Relaxed structures: amorphous SiO2/HfO2 with an oxide layer of 50% Nd and 50% Ta

Each slab has the added oxide between SiO2 below and HfO2 above. Learned potentials melted, quenched and relaxed it. DFT then relaxed only its middle, for up to 12 steps.

A slab (Hf24Nd4O112Si24Ta4), relaxed in r2SCAN:
168
Lattice="10.5 0 0 0 10.5 0 0 0 30" pbc="T T F"
O 1.223 1.496 5.506
O 0.797 4.043 5.499
O 8.543 4.627 5.475
O 10.306 6.548 5.497
O 5.775 4.204 5.736
O 3.434 2.932 5.791
O 0.224 9.252 5.835
Si 10.056 5 5.98
Si 1.808 2.898 6.115
Si 1.114 0.074 6.288
Si 7.151 4.893 6.299
O 6.842 6.506 6.331
O 2.092 7.518 6.327
O 2.669 10.062 6.341
Si 0.482 7.724 6.379
O 4.549 8.046 6.637
Si 4.738 3.371 6.693
Si 3.081 8.616 6.975
Si 5.918 7.465 7.268
O 5.706 2.26 7.464
O 10.038 4.964 7.611
O 0.391 0.531 7.656
O 7.397 4.171 7.746
O 8.363 1.619 7.841
O 1.788 3.089 7.753
O 6.677 8.809 7.75
O 4.088 4.281 7.89
O 0.072 7.45 7.955
Si 7.131 2.637 8.23
Si 9.507 0.617 8.463
O 2.691 8.867 8.54
Si 2.647 4.184 8.625
O 1.87 5.605 8.615
Si 0.286 5.98 8.635
O 5.611 6.534 8.561
O 8.942 9.605 8.568
Si 7.537 9.067 9.096
O 9.988 1.356 9.836
O 7.062 2.689 9.803
Si 3.425 9.242 9.9
O 4.512 10.433 9.888
O 7.051 10.368 9.944
O 10.107 5.871 10.09
Si 5.673 7.094 10.084
O 7.159 7.819 10.08
O 2.736 3.772 10.248
O 4.262 7.906 10.366
O 2.197 9.758 10.813
Si 5.772 10.471 10.944
O 5.636 5.977 11.219
Si 9.975 1.985 11.312
Si 7.108 2.368 11.363
O 10.282 3.598 11.395
Si 10.16 5.237 11.583
O 5.887 1.396 11.706
O 3.057 1.629 11.684
Si 3.001 3.259 11.805
O 8.497 1.767 11.918
Si 2.05 0.394 11.966
O 6.902 3.804 12.012
O 5.718 9.322 12.021
O 0.545 1.059 12.16
O 4.353 3.984 12.346
Si 5.71 4.82 12.317
O 0.902 5.957 12.323
O 8.844 5.676 12.455
O 2.009 3.475 13.101
O 2.272 10 13.282
Nd 4.31 8.535 13.503
O 6.37 5.489 13.685
O 3.054 6.642 13.714
Si 8.033 5.284 13.8
Si 1.489 6.406 13.788
O 8.924 9.772 13.985
O 8.415 3.753 14.15
O 0.734 7.706 14.507
O 4.555 0.052 14.573
Nd 0.536 10.167 14.7
O 0.974 5.219 14.848
O 6.187 8.204 14.842
O 10.338 2.222 14.999
Ta 1.452 3.192 14.971
O 8.385 6.137 15.145
O 2.409 1.614 15.216
Hf 7.504 9.664 15.192
O 7.685 1.099 15.79
Ta 8.463 2.745 15.754
Ta 3.804 0.405 16.168
Nd 10.271 6.737 16.325
O 6.981 3.764 16.418
Nd 6.384 6.542 16.362
O 2.196 9.743 16.52
O 4.706 2.102 16.604
O 8.734 8.801 16.567
O 1.804 3.715 16.765
O 4.754 5.051 16.835
O 5.229 9.827 16.884
O 9.403 3.175 17.322
Ta 5.36 3.517 17.559
O 0.216 8.062 18.239
O 7.384 5.699 18.341
O 3.382 0.519 18.435
O 3.023 6.003 18.431
O 6.825 8.152 18.36
O 10.482 0.13 18.484
O 0.013 5.34 18.492
O 7.245 0.184 18.596
Hf 1.998 4.396 18.627
O 3.639 8.481 18.65
Hf 8.813 9.292 18.568
Hf 1.843 9.413 18.633
Hf 5.371 9.553 18.848
Hf 8.65 4.267 18.865
O 6.729 3.114 18.994
O 3.92 3.308 18.98
O 1.538 2.688 19.763
Hf 3.355 1.659 20.02
Hf 0.135 6.803 20.03
Hf 6.94 6.844 20.039
O 8.842 7.931 20.037
Hf 0.043 1.359 20.073
Hf 7.251 1.489 20.073
O 8.997 2.661 20.066
Hf 3.595 6.956 20.064
O 1.746 8.039 20.25
O 5.286 0.638 20.366
O 5.376 8.184 20.417
O 1.813 0.216 20.476
O 8.84 0.152 20.547
O 8.796 5.435 20.549
O 5.303 5.629 20.479
O 1.75 5.436 20.555
O 0.045 1.405 22.172
O 3.552 1.402 22.167
O 7.057 1.402 22.167
O 0.055 6.657 22.181
O 3.561 6.656 22.172
O 7.056 6.655 22.176
O 0.052 4.131 22.37
O 3.555 4.128 22.358
O 7.055 4.127 22.367
O 0.05 9.377 22.373
O 3.551 9.376 22.366
O 7.055 9.374 22.368
Hf 5.304 10.49 22.649
Hf 1.806 5.247 22.656
Hf 5.305 5.246 22.655
Hf 8.803 5.247 22.662
Hf 1.801 10.494 22.655
Hf 8.801 10.494 22.656
Hf 3.553 2.659 23.749
Hf 0.051 2.659 23.756
Hf 7.052 2.654 23.753
Hf 0.052 7.91 23.766
Hf 3.554 7.908 23.759
Hf 7.053 7.907 23.763
O 1.801 1.367 24.123
O 5.304 1.363 24.119
O 8.799 1.364 24.13
O 1.811 6.615 24.131
O 5.304 6.612 24.132
O 8.802 6.614 24.138
O 1.806 3.807 24.178
O 5.3 3.804 24.179
O 8.801 3.806 24.186
O 1.802 9.058 24.186
O 5.303 9.056 24.182
O 8.801 9.058 24.191

A slab (Hf24Nd4O112Si24Ta4), relaxed in r2SCAN:
168
Lattice="10.5 0 0 0 10.5 0 0 0 30" pbc="T T F"
O 5.078 5.465 5.515
O 4.267 8.167 5.461
O 4.216 2.88 5.59
O 3.462 0.288 5.704
O 9.48 2.924 5.901
O 1.594 2.156 5.984
O 6.843 3.628 5.954
Si 5.203 6.975 6.14
O 1.657 8.867 6.1
Si 5.261 3.991 6.215
O 6.788 7.422 6.243
Si 3.259 9.254 6.211
O 10.28 0.239 6.337
Si 3.172 1.799 6.261
O 8.656 5.58 6.424
Si 0.085 1.847 6.533
Si 8.335 3.964 6.528
O 9.494 8.159 6.473
Si 0.212 9.227 6.824
Si 8.275 7.118 6.904
O 4.516 6.729 7.58
O 4.916 3.97 7.827
O 3.715 9.208 7.782
O 3.427 1.845 7.871
O 0.013 2.103 8.134
O 8.313 3.641 8.109
O 0.673 4.707 8.08
O 0.502 9.185 8.442
O 8.092 7.309 8.525
Si 3.869 7.798 8.58
Si 4.4 2.756 8.8
Si 9.313 2.744 9.002
O 2.362 7.375 9.008
O 5.733 1.923 9.195
Si 0.993 8.021 9.489
O 8.346 1.548 9.628
Si 0.453 5.034 9.55
O 0.059 6.677 9.79
O 4.497 8.349 9.964
O 3.713 3.28 10.148
Si 8.271 7.459 10.124
Si 6.841 1.363 10.234
O 9.858 3.733 10.208
O 6.798 7.842 10.632
O 6.278 10.396 10.65
O 1.551 4.707 10.738
O 9.115 8.752 10.656
O 1.167 8.917 10.837
Si 5.674 8.902 10.894
O 8.367 6.087 11.002
Si 2.785 3.882 11.298
Si 10.294 9.497 11.491
O 10.136 0.568 11.643
O 7.128 2.171 11.674
O 6.404 4.606 12.163
O 2.362 2.631 12.338
Nd 9.688 2.585 12.347
O 3.601 4.902 12.273
Si 7.662 5.643 12.387
O 5.212 8.708 12.461
Si 6.341 3.103 12.793
O 4.882 2.41 12.922
O 10.353 8.904 13.029
O 8.846 4.845 13.135
O 2.086 7.254 13.069
O 7.064 6.888 13.311
Si 3.411 2.319 13.57
Si 5.674 7.707 13.639
O 1.205 4.761 13.688
Ta 2.784 5.653 13.814
Si 0.927 8.076 13.835
O 3.168 0.82 14.177
O 7.131 3.083 14.178
O 4.63 6.618 14.249
O 10.13 2.308 14.629
O 3.355 3.531 14.707
O 0.154 7.094 14.866
O 1.814 8.956 14.934
O 5.965 8.633 14.988
Nd 9.894 4.838 15.137
Si 2.638 10.318 15.352
O 6.508 0.939 15.798
O 2.542 5.783 15.893
O 1.511 0.609 16.155
O 3.816 9.761 16.318
Ta 0.168 1.921 16.4
Nd 6.661 3.147 16.389
O 1.182 3.448 16.494
O 7.896 5.274 16.548
Ta 5.824 9.968 16.475
Nd 6.139 6.761 16.567
Ta 3.197 4.082 16.668
O 4.922 4.822 16.849
Hf 0.894 7.449 16.772
O 4.18 2.37 16.93
O 8.921 2.51 17.021
O 10.388 5.873 17.235
O 7.219 9.053 17.248
O 10.072 8.747 17.265
O 0.179 1.251 18.343
O 4.942 7.613 18.347
O 5.193 0.103 18.375
Hf 8.772 5.46 18.488
O 2.075 7.737 18.451
O 2.697 3.701 18.566
O 7.456 7.041 18.605
O 7.438 3.73 18.693
O 2.58 0.234 18.761
Hf 3.718 1.848 18.808
Hf 8.76 8.815 18.762
O 8.055 0.348 18.936
Hf 3.693 9.018 18.992
Hf 8.996 2.205 19.167
O 10.062 4.073 19.247
O 9.785 6.984 19.494
O 5.243 2.134 20.006
O 10.37 9.328 20.035
Hf 1.035 0.412 20.144
Hf 6.453 0.254 20.18
Hf 1.263 3.739 20.203
O 5.094 5.508 20.191
Hf 6.124 7.229 20.168
Hf 1.038 7.464 20.228
Hf 6.271 3.96 20.325
O 5.071 9.082 20.47
O 2.495 2.081 20.605
O 1.89 5.604 20.625
O 7.582 8.952 20.596
O 10.413 2.035 20.664
O 7.622 2.066 20.744
O 7.661 5.5 20.675
O 2.392 9.032 20.687
O 1.208 0.308 22.328
O 6.458 0.305 22.328
O 1.208 3.806 22.33
O 6.456 3.807 22.33
O 1.208 7.307 22.327
O 6.458 7.303 22.327
O 3.736 0.307 22.529
O 8.988 0.304 22.528
O 3.736 3.809 22.528
O 8.986 3.801 22.529
O 3.737 7.307 22.526
O 8.986 7.304 22.526
Hf 2.625 2.058 22.813
Hf 7.875 2.052 22.814
Hf 2.625 5.559 22.813
Hf 7.875 5.553 22.812
Hf 2.625 9.056 22.813
Hf 7.876 9.055 22.813
Hf 5.211 0.305 23.915
Hf 10.464 0.302 23.916
Hf 5.21 3.807 23.916
Hf 10.462 3.801 23.915
Hf 5.213 7.305 23.914
Hf 10.461 7.303 23.914
O 1.259 2.054 24.286
O 4.065 2.059 24.341
O 6.506 2.054 24.285
O 9.318 2.052 24.34
O 1.259 5.557 24.287
O 4.068 5.559 24.34
O 6.51 5.558 24.287
O 9.319 5.553 24.338
O 1.259 9.054 24.286
O 4.067 9.055 24.34
O 6.508 9.058 24.284
O 9.318 9.053 24.34

A slab (Hf24Nd4O112Si24Ta4), relaxed in r2SCAN:
168
Lattice="10.5 0 0 0 10.5 0 0 0 30" pbc="T T F"
O 6.141 0.869 5.406
O 4.824 8.987 5.527
O 6.362 3.542 5.632
O 5.346 5.989 5.584
O 8.602 1.873 5.693
O 3.577 0.885 6.026
Si 7.016 2.098 6.033
Si 4.957 0.007 6.134
O 0.947 1.643 6.167
O 10.083 3.88 6.155
O 9.335 6.486 6.217
Si 5.143 7.518 6.194
O 1.465 5.712 6.26
Si 9.977 2.309 6.502
Si 5.979 4.816 6.562
Si 10.425 5.354 6.712
O 6.708 7.78 6.674
Si 2.174 0.802 6.847
O 1.809 9.721 6.818
Si 7.979 6.825 7.092
O 3.753 7.246 7.057
O 7.331 5.355 7.281
Si 2.366 6.455 7.411
O 6.782 2.084 7.645
O 5.356 10.391 7.731
O 5.014 4.557 7.843
O 9.706 1.882 8.048
O 1.222 7.476 7.956
Si 1.21 9.049 8.166
O 10.347 5.186 8.327
O 2.41 1.189 8.443
O 8.545 7.534 8.412
O 10.334 9.829 8.441
Si 6.513 0.741 8.502
O 2.702 5.34 8.538
O 7.905 10.429 8.521
Si 9.359 0.531 8.882
Si 4.13 4.897 9.159
O 2.203 9.277 9.414
Si 2.463 0.308 9.835
Si 10.32 5.31 9.935
O 6.155 1.237 9.989
Si 8.575 7.546 10.012
O 3.895 3.603 10.096
O 4.887 6.001 10.073
O 8.885 5.97 10.411
O 9.316 0.848 10.457
O 7.186 8.21 10.531
O 3.845 0.34 10.598
O 9.88 8.323 10.627
O 0.077 3.888 10.673
O 0.909 6.263 10.686
O 1.338 0.74 10.9
Si 5.2 0.873 11.234
Si 10.407 0.757 11.637
Si 5.334 6.016 11.649
Si 0.519 7.589 11.596
Si 3.848 3.489 11.716
Si 6.451 8.613 11.95
O 6.808 5.569 12.005
O 5.922 10.152 12.039
O 4.819 2.22 12.094
O 2.299 3.263 12.126
Si 0.694 3.457 12.106
O 1.922 8.122 12.148
O 5.202 7.578 12.167
O 4.275 4.939 12.355
O 10.4 2.113 12.518
O 10.033 10.086 12.669
O 10.206 7.262 13.028
O 7.665 8.37 13.013
O 0.265 4.512 13.302
Nd 8.353 5.829 13.532
Ta 9.134 9.151 14.086
Nd 1.931 7.086 14.228
O 3.512 0.376 14.608
O 6.812 4.455 14.576
O 1.514 2.813 14.842
O 8.257 0.008 14.884
O 4.505 3.154 14.901
Si 0.44 4.032 14.947
O 0.365 8.886 15.09
O 8.53 7.645 15.279
O 9.445 3.592 15.387
Ta 3.184 2.076 15.506
O 3.759 5.77 15.544
O 5.649 8.75 15.529
O 0.97 5.398 15.631
Ta 5.398 4.731 15.751
Nd 7.692 2.291 15.888
Hf 4.101 9.756 16.093
O 2.581 8.295 16.241
O 6.284 6.282 16.646
Hf 7.161 8.175 16.622
O 2.168 0.314 16.772
O 4.907 0.906 16.81
Ta 0.877 9.386 16.869
O 6.17 3.53 16.985
O 9.825 10.458 17.017
O 2.794 2.807 17.176
Nd 2.506 6.097 17.532
O 7.085 9.801 17.934
O 0.672 7.885 18.053
O 7.861 1.917 18.342
O 4.317 4.97 18.287
O 4.463 7.569 18.334
O 0.583 2.327 18.512
O 7.612 7.279 18.463
Hf 2.526 1.369 18.601
Hf 5.906 6.122 18.699
Hf 5.829 0.782 18.812
Hf 9.649 0.917 18.781
O 3.859 10.246 18.916
O 4.36 2.257 19.006
O 1.081 10.283 19.05
O 9.31 4.492 19.668
O 2.142 4.763 19.669
O 9.248 9.825 19.894
Hf 7.722 3.319 20.016
Hf 4.006 3.842 19.994
O 6.094 4.563 20.013
Hf 0.505 8.531 20.012
Hf 4.269 8.632 20.01
Hf 7.668 8.603 19.973
Hf 0.532 3.624 20.065
O 6.001 9.803 20.23
O 2.403 7.774 20.419
O 6.285 1.917 20.5
O 9.441 2.071 20.548
O 2.339 2.264 20.495
O 5.892 7.271 20.486
O 9.429 7.418 20.539
O 0.691 3.334 22.144
O 4.184 3.336 22.142
O 7.692 3.333 22.141
O 0.689 8.583 22.139
O 4.184 8.586 22.139
O 7.692 8.584 22.136
O 0.694 0.807 22.334
O 4.192 0.811 22.333
O 7.693 0.809 22.335
O 0.695 6.056 22.335
O 4.192 6.06 22.334
O 7.694 6.058 22.328
Hf 2.442 1.928 22.626
Hf 5.944 1.926 22.625
Hf 9.444 1.925 22.626
Hf 2.442 7.177 22.625
Hf 5.944 7.175 22.62
Hf 9.445 7.175 22.622
Hf 0.694 4.59 23.728
Hf 4.192 4.593 23.725
Hf 7.694 4.592 23.721
Hf 0.692 9.839 23.724
Hf 4.192 9.842 23.723
Hf 7.693 9.838 23.722
O 2.442 3.3 24.098
O 5.942 3.301 24.093
O 9.443 3.298 24.097
O 5.946 5.741 24.149
O 2.44 8.55 24.094
O 5.943 8.549 24.088
O 9.442 8.547 24.091
O 2.444 0.492 24.153
O 5.943 0.49 24.151
O 9.444 0.488 24.153
O 2.445 5.743 24.155
O 9.442 5.741 24.151

A slab (Hf24Nd4O112Si24Ta4), relaxed in r2SCAN:
168
Lattice="10.5 0 0 0 10.5 0 0 0 29" pbc="T T F"
O 1.266 4.502 5.033
O 0.423 7.21 5.141
O 9.204 5.132 5.21
O 2.024 1.841 5.358
O 6.231 4.824 5.398
O 1.295 9.807 5.426
O 7.524 7.031 5.466
O 6.347 9.361 5.547
Si 0.225 5.643 5.597
O 9.134 9.117 5.581
O 3.734 3.728 5.742
Si 7.704 5.474 5.804
Si 2.143 3.384 5.862
Si 0.193 8.676 5.866
O 3.873 10.435 5.95
Si 7.675 8.526 6.028
Si 2.305 0.413 6.092
Si 4.957 4.532 6.426
Si 5.14 9.681 6.623
O 4.251 5.845 7.064
O 0.579 5.734 7.191
O 1.551 3.405 7.404
O 7.866 5.01 7.353
O 4.654 8.32 7.362
O 0.396 8.59 7.458
O 5.615 3.677 7.643
O 2.048 0.667 7.675
O 7.579 8.41 7.653
O 5.914 10.472 7.824
O 7.849 2.363 8.092
Si 7.139 3.821 8.172
Si 4.088 7.032 8.152
Si 1.022 4.642 8.315
O 2.556 7.418 8.502
Si 7.001 9.549 8.648
O 10.342 1.349 8.84
Si 1.189 8.236 8.806
Si 1.278 0.663 9.086
O 8.215 10.472 9.116
Si 8.748 1.5 9.232
O 10.313 4.695 9.424
O 2.315 4.753 9.388
O 4.897 6.607 9.447
O 0.162 7.298 9.638
O 1.345 9.619 9.617
O 6.947 4.331 9.691
O 6.259 8.96 9.946
O 2.155 1.489 10.165
Si 10.147 6.004 10.421
O 4.506 0.334 10.731
O 8.613 2.077 10.694
O 3.994 3.083 10.898
Si 2.887 4.328 10.854
O 8.593 6.023 10.909
Si 7.287 5.053 11.048
Si 4.763 6.697 11.048
Si 3.453 1.517 11.114
Si 5.34 9.505 11.16
O 3.673 5.6 11.513
O 4.409 8.202 11.519
O 6.184 6.157 11.601
O 0.437 6.037 11.823
O 1.787 3.917 11.965
O 7.378 4.117 12.348
O 6.317 9.787 12.392
O 0.594 1.154 12.661
O 3.254 1.427 12.721
Nd 9.095 2.126 12.881
Si 0.869 4.901 12.925
O 6.643 1.678 13.462
O 10.031 4.187 13.454
Si 1.847 1.211 13.631
Nd 5.323 3.536 13.569
Si 6.787 0.092 13.696
Nd 8.193 6.023 13.797
O 1.735 5.641 14.05
O 8.352 10.292 14.045
O 6.587 7.586 14.44
O 2.068 10.272 14.407
O 1.837 2.464 14.668
O 6.716 4.769 14.976
O 4.065 5.333 15.033
O 5.916 10.174 14.998
O 9.78 6.662 15.083
O 9.86 1.525 15.327
O 4.02 8.295 15.774
O 5.123 2.906 15.858
Ta 2.365 5.771 15.869
Ta 9.11 10.35 15.914
Ta 5.949 8.335 15.956
O 0.247 9.426 16.062
Ta 2.49 9.495 16.098
O 3.717 0.4 16.271
Hf 0.624 2.75 16.273
O 8.189 8.652 16.414
O 7.603 1.147 16.501
O 0.977 4.702 16.469
Hf 5.377 4.833 16.459
O 1.708 7.442 16.52
Hf 5.519 1.085 16.566
Hf 9.937 7.389 16.823
O 6.007 6.808 17.159
O 1.859 1.848 17.411
O 3.324 5.121 17.532
O 5.861 9.678 17.509
O 9.563 3.064 17.846
O 9.235 5.876 17.909
O 9.395 0.111 17.981
O 2.306 9.816 17.984
O 6.117 4.58 18.318
Hf 8.17 1.687 18.397
O 6.018 1.648 18.527
O 0.082 8.092 18.81
Hf 2.276 1.256 19.23
Hf 6.21 6.615 19.219
Hf 9.443 4.555 19.334
O 7.472 8.289 19.404
O 3.801 2.772 19.483
Hf 2.552 4.405 19.468
O 4.773 8.029 19.51
Hf 5.861 9.769 19.491
Nd 2.333 8.373 19.639
Hf 9.344 9.351 19.58
O 1.212 2.928 19.69
O 7.837 3.093 19.798
Hf 5.768 3.35 19.776
O 4.076 0.16 20.036
O 7.746 0.292 20.024
O 0.837 5.512 19.967
O 0.777 0.027 20.083
O 4.398 5.358 20.085
O 7.758 5.638 20.12
O 2.506 4.226 21.683
O 6.009 4.218 21.686
O 9.505 4.221 21.683
O 2.501 9.472 21.683
O 6.007 9.469 21.688
O 9.497 9.472 21.686
O 2.506 1.496 21.884
O 6.006 1.493 21.891
O 9.504 1.497 21.887
O 2.504 6.748 21.869
O 6.003 6.742 21.876
O 9.501 6.746 21.873
Hf 0.753 0.382 22.172
Hf 4.254 0.382 22.179
Hf 7.755 0.379 22.18
Hf 0.752 5.631 22.161
Hf 4.252 5.629 22.166
Hf 7.753 5.627 22.166
Hf 2.506 2.968 23.269
Hf 6.008 2.964 23.273
Hf 9.508 2.967 23.271
Hf 2.502 8.212 23.262
Hf 6.004 8.21 23.267
Hf 9.502 8.211 23.265
O 0.755 4.257 23.634
O 4.253 4.255 23.638
O 7.758 4.255 23.641
O 0.749 9.501 23.637
O 4.248 9.5 23.641
O 7.751 9.499 23.646
O 0.757 1.816 23.7
O 4.255 1.816 23.705
O 7.757 1.814 23.707
O 0.754 7.061 23.689
O 4.25 7.06 23.692
O 7.752 7.058 23.693

A slab (Hf24Nd4O112Si24Ta4), relaxed in r2SCAN:
168
Lattice="10.5 0 0 0 10.5 0 0 0 30" pbc="T T F"
O 4.432 2.27 5.446
O 1.666 3.479 5.563
O 6.175 0.134 5.731
O 9.395 3.806 5.79
O 7.003 2.709 5.864
O 8.606 9.774 6.115
Si 5.783 1.675 6.173
Si 3.135 2.977 6.179
O 7.207 5.324 6.406
O 6.801 7.912 6.388
O 0.163 8.031 6.438
Si 0.353 3.848 6.514
Si 7.929 3.869 6.516
Si 7.053 9.508 6.557
O 0.58 0.2 6.671
O 3.737 4.37 6.744
O 2.503 6.864 6.891
Si 10.016 9.482 6.854
O 0.433 5.36 7.131
O 2.725 1.775 7.184
Si 6.63 6.561 7.293
Si 0.928 6.899 7.344
Si 3.577 5.791 7.49
O 5.041 6.431 7.581
Si 1.262 1.297 7.674
O 0.365 2.667 7.661
O 5.627 1.62 7.807
O 8.175 3.65 8.103
O 6.676 9.743 8.13
O 9.646 9.429 8.422
O 7.392 6.573 8.737
Si 6.426 0.661 8.865
O 2.892 5.455 8.921
O 0.65 7.372 8.899
O 1.536 0.612 9.103
O 7.923 1.244 9.128
Si 8.22 2.826 9.485
Si 10.251 8.477 9.604
O 5.497 0.49 10.168
O 9.526 3.133 10.308
Si 7.688 6.927 10.291
O 6.903 3.274 10.389
Si 3.232 5.618 10.479
O 9.103 7.729 10.472
Si 1.443 0.24 10.663
O 4.683 6.304 10.74
O 0.678 9.242 10.707
O 6.643 7.987 10.896
O 3.309 4.066 10.984
O 4.24 8.838 11.113
O 2.96 0.432 11.161
O 7.619 5.624 11.263
Si 4.477 10.423 11.284
O 2.21 6.422 11.462
Si 5.198 7.632 11.534
O 0.489 0.982 11.676
Si 6.983 4.193 11.709
Nd 10.365 3.062 12.353
O 5.542 4.202 12.443
Si 3.96 3.88 12.454
O 5.116 0.274 12.74
O 7.934 3.543 12.865
O 3.643 2.401 12.969
Si 1.943 5.909 13.015
Nd 9.709 9.746 13.018
O 0.571 5.142 13.053
O 5.285 7.516 13.136
O 8.853 1.282 13.372
O 3.21 4.936 13.407
O 7.801 8.703 13.969
Si 8.005 2.409 14.109
O 2.219 7.095 14.142
Ta 4.742 1.466 14.209
O 0.977 2.001 14.306
O 7.386 5.961 14.527
O 6.578 1.863 14.642
Ta 6.557 7.567 14.631
O 0.451 9.514 14.718
O 8.914 3.19 15.194
O 3.835 0.353 15.279
O 4.412 3.237 15.303
O 4.606 6.37 15.42
Si 3.047 6.924 15.518
Ta 0.613 2.806 15.857
O 0.3 4.714 15.899
Nd 1.725 10.274 16.187
Nd 8.482 5.252 16.348
Ta 4.66 4.633 16.401
O 2.533 5.585 16.378
O 6.604 7.818 16.533
O 2.892 8.156 16.536
O 2.263 2.394 16.747
O 6.366 4.157 16.922
O 10.175 1.641 16.953
O 10.304 6.696 17.09
Si 1.022 5.544 17.182
O 0.874 4.142 18.214
O 4.125 4.14 18.164
O 8.367 3.834 18.435
O 4.726 6.618 18.45
O 1.162 9.064 18.397
O 4.722 9.188 18.438
O 4.75 1.566 18.504
O 8.107 6.5 18.517
O 8.279 9.045 18.465
O 8.108 1.338 18.596
O 1.631 6.391 18.553
Hf 6.44 7.935 18.599
Hf 6.554 2.621 18.681
Hf 3.07 7.965 18.727
Hf 2.928 2.539 18.753
Hf 9.872 7.882 18.759
O 1.228 1.408 18.866
Hf 9.878 2.469 18.865
Hf 4.749 0.044 20.015
O 6.328 4.09 19.996
Hf 8.177 5.199 20.039
Hf 4.616 5.332 20.021
Hf 1.175 5.151 20.137
Hf 1.2 10.371 20.121
Hf 8.188 10.405 20.066
O 2.852 4.024 20.227
O 2.97 9.34 20.231
O 6.459 9.335 20.211
O 9.968 9.293 20.323
O 9.978 4.021 20.352
O 9.973 6.593 20.385
O 3.081 1.345 20.505
O 9.86 1.303 20.531
O 6.442 1.4 20.474
O 6.414 6.587 20.465
O 3.038 6.659 20.52
O 1.207 0.212 22.167
O 4.709 0.216 22.167
O 8.215 0.212 22.168
O 1.206 5.462 22.168
O 4.705 5.465 22.166
O 8.215 5.463 22.168
O 1.207 2.74 22.364
O 4.704 2.743 22.36
O 8.204 2.74 22.365
O 1.203 7.99 22.367
O 4.703 7.992 22.364
O 8.201 7.989 22.366
Hf 2.955 1.629 22.651
Hf 6.453 1.63 22.652
Hf 9.955 1.627 22.651
Hf 2.952 6.88 22.653
Hf 6.452 6.879 22.654
Hf 9.953 6.877 22.654
Hf 1.206 4.214 23.753
Hf 4.704 4.215 23.751
Hf 8.207 4.214 23.752
Hf 1.204 9.465 23.753
Hf 4.704 9.465 23.752
Hf 8.204 9.463 23.753
O 2.954 0.26 24.124
O 6.456 0.259 24.122
O 9.956 0.257 24.125
O 2.954 5.51 24.125
O 6.455 5.508 24.123
O 9.957 5.508 24.128
O 2.956 3.068 24.177
O 6.452 3.069 24.177
O 9.956 3.068 24.175
O 2.955 8.319 24.178
O 6.45 8.318 24.18
O 9.952 8.317 24.177
